Relaxed surfaces of VTiO4 (C2/m)

Miller indices refer to the conventional cell with roughly a = 9.1 Å, b = 5.9 Å, c = 4.6 Å, beta = 91.5°. A slab's termination, or an adsorbate's site, needn't be the most stable one. Unless it was free, the lattice is the bulk crystal's, which may come from another functional.

A (20-1) slab (96 O, 24 Ti and 24 V atoms, net moment 24 μB), relaxed in r2SCAN+U:
144
Lattice="11.0096 0 0 2.6251 13.9017 0 0 0 23.5882" pbc="T T F"
O 9.344 8.009 7.121
O 4.464 11.499 7.067
O 5.716 2.702 7.24
O 11.916 6.172 7.231
O 7.078 9.631 7.247
O 8.126 0.968 7.312
O 3.32 4.443 7.306
O 13.199 13.117 7.364
V 8.272 8.778 8.094
V 2.054 5.344 8.199
V 3.507 12.198 8.167
V 9.287 0.135 8.275
O 5.718 0.23 8.335
O 10.46 1.764 8.305
V 6.798 1.928 8.277
O 3.27 1.979 8.335
O 8.045 3.516 8.34
O 0.882 3.719 8.306
O 5.65 5.281 8.299
O 9.468 5.5 8.292
O 3.222 6.988 8.318
O 11.762 8.708 8.273
O 4.61 8.982 8.319
O 2.176 10.69 8.327
O 6.909 12.156 8.32
O 10.739 12.373 8.284
O 4.482 13.897 8.342
V 4.474 3.598 8.414
O 7.078 7.26 8.364
O 9.332 10.39 8.371
V 10.738 7.01 8.471
Ti 1.351 1.874 8.645
Ti 9.96 3.611 8.632
Ti 5.116 7.111 8.646
Ti 2.68 8.84 8.64
V 5.875 10.487 8.59
Ti 11.271 10.582 8.646
Ti 3.786 0.145 8.666
Ti 7.535 5.365 8.659
Ti 8.818 12.296 8.651
O 4.479 11.472 9.577
O 5.558 2.837 9.707
O 11.711 6.322 9.682
O 9.369 8 9.664
O 8.024 1.049 9.758
O 3.184 4.541 9.77
O 6.839 9.793 9.76
O 12.93 13.286 9.854
O 3.777 0.164 10.441
O 9.941 3.622 10.437
O 5.104 7.114 10.45
O 2.608 8.878 10.439
O 1.293 1.918 10.463
O 7.473 5.407 10.462
O 11.227 10.61 10.469
O 8.835 12.307 10.455
Ti 8.024 1.142 11.532
Ti 9.351 8.027 11.501
Ti 3.184 4.555 11.596
Ti 13.142 13.28 11.604
V 2.545 1.055 11.747
V 11.155 2.834 11.739
O 1.181 4.324 11.724
V 8.72 4.553 11.747
O 9.823 6.154 11.7
O 2.689 6.415 11.732
O 7.399 7.802 11.737
V 3.858 8.002 11.739
O 11.306 8.231 11.709
V 12.478 9.794 11.739
O 8.897 9.911 11.747
O 4.019 13.343 11.729
O 6.107 0.906 11.792
O 9.993 1.258 11.792
O 3.662 2.674 11.777
O 7.557 2.956 11.758
O 5.166 4.776 11.772
V 6.269 6.244 11.754
O 4.992 9.574 11.761
O 2.495 11.255 11.755
V 10.056 11.537 11.756
O 6.463 11.614 11.78
O 11.072 12.99 11.805
V 7.591 13.203 11.755
Ti 5.593 2.746 11.933
Ti 11.765 6.345 11.93
Ti 6.937 9.731 12.002
Ti 4.558 11.466 11.954
O 1.284 1.942 13.032
O 9.939 3.666 13.044
O 5.111 7.141 13.043
O 2.586 8.868 13.032
O 11.204 10.574 13.026
O 3.739 0.189 13.065
O 7.464 5.425 13.054
O 8.807 12.296 13.058
O 11.709 6.314 13.686
O 4.545 11.431 13.734
O 8.089 1.015 13.841
O 5.573 2.825 13.766
O 3.066 4.595 13.845
O 6.94 9.713 13.8
O 13.11 13.195 13.845
O 9.44 7.952 13.877
Ti 3.734 0.188 14.843
Ti 1.3 1.917 14.827
Ti 9.911 3.677 14.849
Ti 5.073 7.154 14.842
Ti 2.612 8.865 14.838
Ti 11.207 10.609 14.841
V 9.208 0.209 14.885
Ti 7.456 5.385 14.853
Ti 8.774 12.339 14.857
O 1.787 0.056 15.142
O 3.126 6.996 15.132
V 10.527 7.152 15.086
O 2.119 10.751 15.13
O 10.734 12.469 15.139
O 5.657 0.309 15.169
O 10.394 1.795 15.163
O 3.199 2.049 15.181
O 7.967 3.541 15.166
V 4.454 3.607 15.215
O 0.811 3.784 15.18
V 2.106 5.313 15.224
O 5.531 5.294 15.174
O 9.387 5.508 15.199
O 6.967 7.254 15.212
O 11.723 8.772 15.232
O 4.506 8.993 15.188
O 9.294 10.503 15.22
O 6.861 12.24 15.18
V 6.898 1.862 15.301
V 8.221 8.807 15.289
V 5.727 10.589 15.255
V 3.189 12.416 15.296
O 11.829 6.228 16.074
O 4.406 11.54 16.196
O 7.975 1.087 16.29
O 5.539 2.831 16.261
O 3.13 4.572 16.319
O 9.29 8.038 16.329
O 6.843 9.787 16.253
O 13.145 13.164 16.313

A (20-1) slab with OH added as an adsorbate (1 H, 97 O, 24 Ti and 24 V atoms, net moment 23 μB), relaxed in r2SCAN+U with the first 48 atoms held:
146
Lattice="11.0096 0 0 2.6251 13.9017 0 0 0 23.5882" pbc="T T F"
O 9.358 8.007 5.97
O 4.481 11.502 5.982
O 5.73 2.707 6.123
O 3.314 4.457 6.119
O 11.878 6.213 6.093
O 8.111 0.993 6.175
O 7.086 9.638 6.206
O 13.195 13.132 6.217
V 2.015 5.388 7.017
V 8.335 8.746 7.007
V 9.269 0.16 7.126
O 0.87 3.746 7.136
O 5.632 5.293 7.139
O 3.212 7.006 7.148
V 3.491 12.221 7.055
O 10.731 12.402 7.141
O 1.842 0.022 7.193
O 5.705 0.248 7.204
O 10.454 1.786 7.164
V 6.805 1.935 7.196
O 3.265 1.994 7.158
O 8.042 3.53 7.208
V 4.459 3.624 7.191
O 9.452 5.519 7.185
O 7.06 7.259 7.208
O 11.75 8.728 7.162
O 4.602 9.001 7.168
O 9.343 10.417 7.213
O 2.173 10.701 7.165
O 6.895 12.178 7.151
V 10.689 7.056 7.419
V 5.867 10.508 7.429
Ti 3.777 0.165 7.506
Ti 1.345 1.899 7.481
Ti 9.951 3.635 7.484
Ti 7.518 5.38 7.509
Ti 5.115 7.137 7.48
Ti 2.668 8.855 7.487
Ti 11.265 10.605 7.49
Ti 8.806 12.306 7.489
O 9.336 8.026 8.504
O 4.431 11.519 8.488
O 5.539 2.863 8.586
O 3.166 4.555 8.555
O 11.724 6.329 8.559
O 8.017 1.057 8.651
O 6.746 9.882 8.708
O 12.942 13.274 8.657
O 3.739 0.169 9.281
O 1.299 1.951 9.299
O 9.957 3.648 9.289
O 7.449 5.436 9.3
O 5.068 7.155 9.311
O 2.642 8.872 9.293
O 11.227 10.604 9.311
O 8.795 12.3 9.294
Ti 3.113 4.522 10.343
Ti 13.095 13.142 10.392
Ti 7.938 1.115 10.491
O 6.051 0.915 10.593
V 2.519 1.06 10.582
O 10.015 1.273 10.583
O 3.621 2.696 10.583
V 11.039 2.688 10.572
O 7.53 2.97 10.593
O 1.212 4.389 10.553
V 8.692 4.55 10.554
O 5.127 4.781 10.595
V 6.172 6.234 10.649
O 9.838 6.156 10.557
O 2.719 6.495 10.563
O 7.353 7.86 10.582
O 11.333 8.24 10.568
V 12.399 9.654 10.555
O 8.853 9.946 10.585
O 2.492 11.27 10.587
V 10.037 11.522 10.578
O 11.053 12.983 10.595
V 7.554 13.195 10.582
O 3.98 13.358 10.585
Ti 5.569 2.778 10.684
V 3.904 7.962 10.658
Ti 9.245 7.999 10.655
O 4.892 9.548 10.651
O 6.377 11.638 10.661
Ti 11.748 6.227 10.779
Ti 6.921 9.776 10.799
Ti 4.459 11.492 10.776
O 7.469 5.451 11.841
O 2.617 8.859 11.845
O 11.211 10.585 11.848
O 3.736 0.208 11.894
O 1.289 1.97 11.883
O 9.953 3.673 11.856
O 5.05 7.14 11.878
O 8.803 12.31 11.875
O 9.322 8.039 12.53
O 12.961 13.317 12.529
O 8.08 1.025 12.558
O 5.55 2.811 12.559
O 3.035 4.617 12.603
O 11.738 6.289 12.571
O 6.909 9.762 12.632
O 4.41 11.533 12.629
Ti 7.476 5.39 13.634
V 9.377 0.101 13.742
Ti 3.777 0.184 13.664
Ti 1.331 1.913 13.676
Ti 9.921 3.674 13.655
Ti 2.659 8.846 13.652
Ti 11.235 10.595 13.661
Ti 8.816 12.339 13.668
O 1.823 0.032 13.949
O 8.018 3.518 13.928
V 2.219 5.242 13.931
O 5.593 5.211 13.908
O 3.055 6.973 13.933
O 2.169 10.743 13.937
O 5.704 0.289 13.965
V 7.039 1.779 14.015
O 10.442 1.803 14.015
O 3.245 2.037 14.025
O 0.868 3.815 14.017
O 9.424 5.51 13.98
O 7.019 7.233 13.978
V 8.291 8.77 14.014
O 11.74 8.764 14.013
O 4.521 9.015 13.986
O 9.327 10.486 14.004
O 6.884 12.218 14.011
O 10.759 12.461 13.988
V 4.61 3.507 14.074
V 10.712 7.03 14.076
Ti 5.101 7.12 14.142
V 5.849 10.514 14.105
V 3.399 12.272 14.152
O 13.224 13.12 15.019
O 8.065 1.049 15.073
O 5.659 2.761 15.11
O 3.235 4.565 15.079
O 11.784 6.261 15.069
O 9.356 8.006 15.064
O 6.911 9.731 15.114
O 4.483 11.502 15.16
O 4.955 6.982 15.932
H 4.378 6.341 16.362

A (20-1) slab with OH added as an adsorbate (1 H, 97 O, 24 Ti and 24 V atoms, net moment 23 μB), relaxed in r2SCAN+U with the first 48 atoms held:
146
Lattice="11.0096 0 0 2.6251 13.9017 0 0 0 23.5882" pbc="T T F"
O 9.358 8.007 5.97
O 4.481 11.502 5.982
O 5.73 2.707 6.123
O 3.314 4.457 6.119
O 11.878 6.213 6.093
O 8.111 0.993 6.175
O 7.086 9.638 6.206
O 13.195 13.132 6.217
V 2.015 5.388 7.017
V 8.335 8.746 7.007
V 9.269 0.16 7.126
O 0.87 3.746 7.136
O 5.632 5.293 7.139
O 3.212 7.006 7.148
V 3.491 12.221 7.055
O 10.731 12.402 7.141
O 1.842 0.022 7.193
O 5.705 0.248 7.204
O 10.454 1.786 7.164
V 6.805 1.935 7.196
O 3.265 1.994 7.158
O 8.042 3.53 7.208
V 4.459 3.624 7.191
O 9.452 5.519 7.185
O 7.06 7.259 7.208
O 11.75 8.728 7.162
O 4.602 9.001 7.168
O 9.343 10.417 7.213
O 2.173 10.701 7.165
O 6.895 12.178 7.151
V 10.689 7.056 7.419
V 5.867 10.508 7.429
Ti 3.777 0.165 7.506
Ti 1.345 1.899 7.481
Ti 9.951 3.635 7.484
Ti 7.518 5.38 7.509
Ti 5.115 7.137 7.48
Ti 2.668 8.855 7.487
Ti 11.265 10.605 7.49
Ti 8.806 12.306 7.489
O 9.336 8.026 8.504
O 4.431 11.519 8.488
O 5.539 2.863 8.586
O 3.166 4.555 8.555
O 11.724 6.329 8.559
O 8.017 1.057 8.651
O 6.746 9.882 8.708
O 12.942 13.274 8.657
O 3.735 0.165 9.285
O 1.281 1.941 9.305
O 9.945 3.633 9.294
O 7.445 5.423 9.301
O 5.097 7.136 9.288
O 2.637 8.876 9.299
O 11.239 10.632 9.316
O 8.805 12.32 9.295
Ti 3.098 4.511 10.338
Ti 7.939 1.05 10.427
Ti 13.032 13.121 10.392
O 6.058 0.905 10.611
V 2.517 1.058 10.589
O 9.986 1.278 10.62
O 3.623 2.671 10.586
V 11.036 2.684 10.579
O 7.542 2.94 10.617
O 1.179 4.344 10.564
V 8.671 4.526 10.56
O 5.112 4.762 10.593
O 9.815 6.15 10.556
V 6.137 6.222 10.647
O 2.659 6.405 10.573
O 7.367 7.875 10.578
Ti 9.239 7.95 10.635
O 11.324 8.237 10.564
V 12.387 9.644 10.567
O 8.898 9.99 10.584
O 2.502 11.279 10.602
V 9.971 11.427 10.584
O 11.055 13.029 10.631
V 7.558 13.198 10.591
O 3.958 13.373 10.608
Ti 5.576 2.775 10.694
V 3.864 7.955 10.658
O 4.931 9.621 10.688
O 6.387 11.653 10.68
Ti 11.768 6.204 10.785
Ti 6.8 9.747 10.801
Ti 4.455 11.536 10.768
O 7.458 5.439 11.849
O 3.74 0.204 11.92
O 1.281 1.953 11.907
O 9.939 3.662 11.89
O 5.075 7.122 11.904
O 2.57 8.89 11.876
O 11.229 10.606 11.869
O 8.817 12.332 11.907
O 9.329 8.042 12.522
O 5.528 2.827 12.552
O 3.029 4.596 12.612
O 11.719 6.272 12.58
O 6.942 9.761 12.647
O 12.946 13.342 12.561
O 8.012 1.076 12.719
O 4.422 11.566 12.679
Ti 7.466 5.387 13.635
Ti 3.787 0.195 13.683
Ti 1.341 1.906 13.695
Ti 9.947 3.677 13.678
Ti 2.654 8.846 13.655
Ti 11.26 10.603 13.678
Ti 8.834 12.329 13.691
V 9.452 0.06 13.83
O 5.598 5.197 13.925
V 2.233 5.251 13.932
O 3.053 6.965 13.912
O 1.855 0.034 13.998
O 5.746 0.338 14.021
O 3.256 2.046 14.036
O 7.992 3.466 13.988
O 0.862 3.802 14.031
O 9.409 5.48 14.009
O 7.042 7.218 13.96
V 8.302 8.77 13.99
O 11.739 8.772 14.031
O 4.537 9.02 13.972
O 9.346 10.499 14.009
O 2.188 10.75 13.978
O 6.922 12.24 14.046
O 10.783 12.477 14.049
V 7.106 1.744 14.053
O 10.443 1.786 14.067
V 4.625 3.505 14.076
V 10.709 7.029 14.08
Ti 5.111 7.141 14.086
V 5.877 10.507 14.112
V 3.461 12.233 14.183
O 5.685 2.746 15.103
O 3.245 4.56 15.08
O 11.78 6.259 15.073
O 9.359 8.01 15.058
O 6.928 9.722 15.124
O 13.261 13.116 15.05
O 8.043 1.075 15.196
O 4.523 11.483 15.21
O 4.959 7.007 15.882
H 4.506 6.29 16.339

A (20-1) slab with OH added as an adsorbate (1 H, 97 O, 24 Ti and 24 V atoms, net moment 23 μB), relaxed in r2SCAN+U with the first 48 atoms held:
146
Lattice="11.0096 0 0 2.6251 13.9017 0 0 0 23.5882" pbc="T T F"
O 9.358 8.007 5.97
O 4.481 11.502 5.982
O 5.73 2.707 6.123
O 3.314 4.457 6.119
O 11.878 6.213 6.093
O 8.111 0.993 6.175
O 7.086 9.638 6.206
O 13.195 13.132 6.217
V 2.015 5.388 7.017
V 8.335 8.746 7.007
V 9.269 0.16 7.126
O 0.87 3.746 7.136
O 5.632 5.293 7.139
O 3.212 7.006 7.148
V 3.491 12.221 7.055
O 10.731 12.402 7.141
O 1.842 0.022 7.193
O 5.705 0.248 7.204
O 10.454 1.786 7.164
V 6.805 1.935 7.196
O 3.265 1.994 7.158
O 8.042 3.53 7.208
V 4.459 3.624 7.191
O 9.452 5.519 7.185
O 7.06 7.259 7.208
O 11.75 8.728 7.162
O 4.602 9.001 7.168
O 9.343 10.417 7.213
O 2.173 10.701 7.165
O 6.895 12.178 7.151
V 10.689 7.056 7.419
V 5.867 10.508 7.429
Ti 3.777 0.165 7.506
Ti 1.345 1.899 7.481
Ti 9.951 3.635 7.484
Ti 7.518 5.38 7.509
Ti 5.115 7.137 7.48
Ti 2.668 8.855 7.487
Ti 11.265 10.605 7.49
Ti 8.806 12.306 7.489
O 9.336 8.026 8.504
O 4.431 11.519 8.488
O 5.539 2.863 8.586
O 3.166 4.555 8.555
O 11.724 6.329 8.559
O 8.017 1.057 8.651
O 6.746 9.882 8.708
O 12.942 13.274 8.657
O 3.761 0.151 9.297
O 1.291 1.943 9.298
O 9.936 3.652 9.289
O 7.419 5.448 9.301
O 5.086 7.136 9.292
O 2.641 8.881 9.291
O 11.248 10.612 9.312
O 8.774 12.33 9.308
Ti 3.138 4.536 10.341
Ti 13.091 13.152 10.394
Ti 7.952 1.116 10.494
V 8.655 4.57 10.548
O 6.014 0.833 10.594
V 2.513 1.063 10.584
O 9.998 1.277 10.583
O 3.624 2.663 10.594
V 11.035 2.715 10.57
O 7.513 2.948 10.594
O 1.183 4.35 10.566
O 5.082 4.723 10.608
O 9.822 6.163 10.562
O 2.687 6.422 10.583
O 7.378 7.915 10.577
V 3.888 7.969 10.595
O 11.343 8.238 10.578
V 12.399 9.645 10.562
O 8.895 9.982 10.578
O 2.52 11.278 10.604
V 10.033 11.499 10.582
O 11.054 12.983 10.593
V 7.582 13.234 10.579
O 3.982 13.365 10.59
Ti 5.542 2.888 10.699
V 6.148 6.361 10.733
Ti 9.267 7.999 10.663
O 4.979 9.616 10.669
O 6.451 11.729 10.658
Ti 11.766 6.193 10.789
Ti 6.906 9.789 10.805
Ti 4.452 11.49 10.79
O 2.631 8.865 11.843
O 3.762 0.191 11.873
O 1.276 1.964 11.886
O 9.918 3.677 11.853
O 7.442 5.45 11.874
O 5.158 7.076 11.936
O 11.228 10.592 11.852
O 8.791 12.339 11.865
O 9.322 8.052 12.532
O 12.963 13.312 12.539
O 8.073 1.021 12.552
O 5.574 2.787 12.588
O 3.035 4.591 12.63
O 11.738 6.279 12.583
O 6.937 9.779 12.64
O 4.453 11.523 12.643
Ti 2.675 8.828 13.64
V 9.371 0.107 13.738
Ti 3.78 0.179 13.664
Ti 1.323 1.907 13.673
Ti 9.912 3.677 13.652
Ti 7.48 5.396 13.655
Ti 11.249 10.594 13.663
Ti 8.82 12.341 13.671
O 1.83 0.023 13.936
O 8.02 3.52 13.949
V 2.219 5.222 13.949
O 3.085 6.957 13.948
O 2.185 10.744 13.932
O 5.7 0.286 13.976
V 7.028 1.788 14.009
O 10.438 1.801 14.012
O 3.251 2.02 14.023
O 0.863 3.807 14.023
O 5.589 5.215 13.986
O 9.428 5.512 13.988
O 7.02 7.234 14.035
V 8.29 8.777 14.026
O 11.758 8.765 14.01
O 4.536 8.995 14.008
O 9.334 10.495 14.001
O 6.891 12.223 14.02
O 10.758 12.463 13.985
V 4.609 3.499 14.098
V 10.721 7.028 14.084
V 5.846 10.519 14.103
V 3.396 12.266 14.161
Ti 5.103 7.105 14.255
O 13.23 13.123 15.025
O 8.057 1.048 15.061
O 5.655 2.748 15.135
O 3.228 4.537 15.103
O 11.79 6.262 15.081
O 9.373 8.02 15.065
O 6.914 9.741 15.115
O 4.482 11.503 15.169
O 4.958 7.009 16.042
H 4.477 6.304 16.487

A (20-1) slab with OH added as an adsorbate (1 H, 97 O, 24 Ti and 24 V atoms, net moment 23 μB), relaxed in r2SCAN+U with the first 48 atoms held:
146
Lattice="11.0096 0 0 2.6251 13.9017 0 0 0 23.5882" pbc="T T F"
O 9.358 8.007 5.97
O 4.481 11.502 5.982
O 5.73 2.707 6.123
O 3.314 4.457 6.119
O 11.878 6.213 6.093
O 8.111 0.993 6.175
O 7.086 9.638 6.206
O 13.195 13.132 6.217
V 2.015 5.388 7.017
V 8.335 8.746 7.007
V 9.269 0.16 7.126
O 0.87 3.746 7.136
O 5.632 5.293 7.139
O 3.212 7.006 7.148
V 3.491 12.221 7.055
O 10.731 12.402 7.141
O 1.842 0.022 7.193
O 5.705 0.248 7.204
O 10.454 1.786 7.164
V 6.805 1.935 7.196
O 3.265 1.994 7.158
O 8.042 3.53 7.208
V 4.459 3.624 7.191
O 9.452 5.519 7.185
O 7.06 7.259 7.208
O 11.75 8.728 7.162
O 4.602 9.001 7.168
O 9.343 10.417 7.213
O 2.173 10.701 7.165
O 6.895 12.178 7.151
V 10.689 7.056 7.419
V 5.867 10.508 7.429
Ti 3.777 0.165 7.506
Ti 1.345 1.899 7.481
Ti 9.951 3.635 7.484
Ti 7.518 5.38 7.509
Ti 5.115 7.137 7.48
Ti 2.668 8.855 7.487
Ti 11.265 10.605 7.49
Ti 8.806 12.306 7.489
O 9.336 8.026 8.504
O 4.431 11.519 8.488
O 5.539 2.863 8.586
O 3.166 4.555 8.555
O 11.724 6.329 8.559
O 8.017 1.057 8.651
O 6.746 9.882 8.708
O 12.942 13.274 8.657
O 3.746 0.176 9.286
O 1.292 1.943 9.297
O 9.932 3.646 9.288
O 7.422 5.433 9.304
O 5.088 7.131 9.291
O 2.641 8.876 9.29
O 11.244 10.617 9.312
O 8.805 12.321 9.293
Ti 3.136 4.537 10.355
Ti 13.082 13.14 10.391
Ti 7.925 1.091 10.507
Ti 5.557 2.859 10.481
O 6.045 0.942 10.623
V 2.519 1.053 10.592
O 10.011 1.277 10.602
O 3.637 2.658 10.589
V 11.036 2.704 10.565
O 7.509 2.972 10.626
O 1.181 4.351 10.562
V 8.654 4.569 10.557
O 5.09 4.716 10.59
O 9.818 6.161 10.563
O 2.682 6.419 10.576
O 7.38 7.897 10.579
V 3.882 7.96 10.596
O 11.343 8.239 10.575
V 12.399 9.651 10.561
O 8.897 9.979 10.587
O 2.507 11.27 10.602
V 10.018 11.49 10.578
O 11.059 13 10.612
V 7.569 13.221 10.594
O 3.98 13.359 10.596
V 6.145 6.352 10.741
Ti 9.257 7.997 10.659
O 4.964 9.591 10.69
O 6.396 11.665 10.677
Ti 11.761 6.195 10.783
Ti 6.881 9.794 10.811
Ti 4.467 11.492 10.792
O 2.626 8.858 11.85
O 3.744 0.211 11.931
O 1.294 1.961 11.898
O 9.918 3.676 11.86
O 7.431 5.437 11.9
O 5.15 7.053 11.949
O 11.231 10.592 11.859
O 8.815 12.329 11.888
O 9.325 8.04 12.537
O 12.999 13.299 12.547
O 8.089 1.023 12.627
O 3.011 4.612 12.589
O 11.734 6.282 12.577
O 5.463 2.873 12.651
O 6.946 9.752 12.657
O 4.445 11.529 12.665
Ti 2.67 8.829 13.64
Ti 3.795 0.165 13.692
Ti 1.344 1.912 13.682
Ti 9.92 3.659 13.652
Ti 7.496 5.386 13.674
Ti 11.254 10.587 13.667
Ti 8.844 12.335 13.676
V 9.421 0.074 13.751
V 2.231 5.212 13.936
O 1.862 0.052 13.996
O 5.736 0.289 14.005
O 10.467 1.793 14.018
V 4.69 3.45 14.041
O 8.026 3.492 13.977
O 0.872 3.812 14.023
O 5.566 5.16 14.033
O 9.424 5.496 13.991
O 3.09 6.948 13.956
O 11.763 8.75 14.013
V 8.296 8.767 14.02
O 4.548 8.979 14.019
O 9.349 10.481 14.013
O 2.2 10.726 13.958
O 6.911 12.216 14.027
O 10.789 12.451 13.998
V 7.105 1.729 14.116
O 3.294 2.076 14.061
V 10.725 7.023 14.08
O 7.01 7.201 14.052
V 5.868 10.506 14.116
V 3.428 12.244 14.172
Ti 5.085 7.111 14.266
O 13.253 13.111 15.032
O 5.691 2.725 15.141
O 3.257 4.519 15.066
O 11.797 6.249 15.07
O 9.372 8 15.064
O 6.926 9.727 15.132
O 8.123 1.014 15.17
O 4.512 11.489 15.188
O 4.955 7.007 16.052
H 4.461 6.308 16.496

A (20-1) slab with OH added as an adsorbate (1 H, 97 O, 24 Ti and 24 V atoms, net moment 19 μB), relaxed in r2SCAN+U with the first 48 atoms held:
146
Lattice="11.0096 0 0 2.6251 13.9017 0 0 0 23.5882" pbc="T T F"
O 9.358 8.007 5.97
O 4.481 11.502 5.982
O 5.73 2.707 6.123
O 3.314 4.457 6.119
O 11.878 6.213 6.093
O 8.111 0.993 6.175
O 7.086 9.638 6.206
O 13.195 13.132 6.217
V 2.015 5.388 7.017
V 8.335 8.746 7.007
V 9.269 0.16 7.126
O 0.87 3.746 7.136
O 5.632 5.293 7.139
O 3.212 7.006 7.148
V 3.491 12.221 7.055
O 10.731 12.402 7.141
O 1.842 0.022 7.193
O 5.705 0.248 7.204
O 10.454 1.786 7.164
V 6.805 1.935 7.196
O 3.265 1.994 7.158
O 8.042 3.53 7.208
V 4.459 3.624 7.191
O 9.452 5.519 7.185
O 7.06 7.259 7.208
O 11.75 8.728 7.162
O 4.602 9.001 7.168
O 9.343 10.417 7.213
O 2.173 10.701 7.165
O 6.895 12.178 7.151
V 10.689 7.056 7.419
V 5.867 10.508 7.429
Ti 3.777 0.165 7.506
Ti 1.345 1.899 7.481
Ti 9.951 3.635 7.484
Ti 7.518 5.38 7.509
Ti 5.115 7.137 7.48
Ti 2.668 8.855 7.487
Ti 11.265 10.605 7.49
Ti 8.806 12.306 7.489
O 9.336 8.026 8.504
O 4.431 11.519 8.488
O 5.539 2.863 8.586
O 3.166 4.555 8.555
O 11.724 6.329 8.559
O 8.017 1.057 8.651
O 6.746 9.882 8.708
O 12.942 13.274 8.657
O 3.744 0.182 9.292
O 1.308 1.917 9.276
O 9.914 3.639 9.272
O 7.455 5.414 9.305
O 5.106 7.134 9.29
O 2.644 8.885 9.298
O 11.234 10.638 9.315
O 8.798 12.325 9.294
Ti 8.021 1.087 10.439
Ti 3.1 4.546 10.35
Ti 13.043 13.211 10.395
Ti 5.572 2.75 10.477
O 6.048 0.934 10.636
V 2.497 1.079 10.599
O 3.638 2.684 10.585
V 11.089 2.764 10.602
O 7.513 2.956 10.64
O 1.203 4.396 10.565
V 8.698 4.529 10.573
O 5.139 4.758 10.587
O 9.821 6.159 10.563
O 2.677 6.429 10.57
O 7.371 7.872 10.587
Ti 9.25 7.974 10.634
O 11.33 8.259 10.564
V 12.409 9.687 10.568
O 8.887 9.993 10.59
O 2.496 11.281 10.616
V 9.984 11.46 10.582
O 11.032 13.013 10.638
V 7.552 13.218 10.601
O 3.967 13.377 10.61
O 9.925 1.201 10.66
V 6.156 6.228 10.658
V 3.878 7.971 10.659
O 4.943 9.629 10.691
O 6.386 11.665 10.688
Ti 11.772 6.253 10.793
Ti 6.828 9.769 10.802
Ti 4.443 11.53 10.765
O 3.734 0.229 11.946
O 7.465 5.427 11.879
O 5.084 7.11 11.914
O 2.575 8.893 11.884
O 11.223 10.61 11.877
O 8.808 12.348 11.915
O 1.306 1.941 11.971
O 9.899 3.672 11.953
O 9.327 8.043 12.531
O 5.42 2.887 12.596
O 3.016 4.614 12.593
O 11.71 6.296 12.583
O 12.992 13.294 12.605
O 6.943 9.759 12.652
O 4.428 11.571 12.687
O 8.034 1.064 12.801
Ti 3.794 0.192 13.707
Ti 1.353 1.916 13.731
Ti 9.945 3.665 13.712
Ti 7.487 5.389 13.661
Ti 2.641 8.843 13.658
Ti 11.259 10.604 13.681
Ti 8.847 12.333 13.698
V 9.491 0.039 13.852
V 2.24 5.236 13.938
O 3.055 6.961 13.913
O 7.982 3.448 14.048
V 4.696 3.469 13.996
O 5.569 5.146 13.964
O 9.39 5.483 14.04
O 7.028 7.197 13.975
V 8.3 8.768 13.988
O 11.737 8.77 14.039
O 4.541 9.012 13.982
O 9.344 10.499 14.01
O 2.195 10.741 13.997
O 1.898 0.051 14.057
O 5.771 0.344 14.067
O 10.464 1.779 14.094
O 3.308 2.095 14.077
O 0.872 3.816 14.051
V 10.705 7.032 14.087
Ti 5.087 7.158 14.086
V 5.883 10.508 14.114
O 6.934 12.247 14.051
O 10.794 12.469 14.061
V 7.162 1.706 14.16
V 3.469 12.222 14.193
O 5.704 2.735 15.096
O 3.268 4.551 15.063
O 11.785 6.26 15.07
O 9.353 8.012 15.063
O 6.929 9.723 15.128
O 13.287 13.107 15.085
O 4.539 11.469 15.214
O 8.097 1.039 15.294
O 4.957 6.987 15.88
H 4.534 6.239 16.315
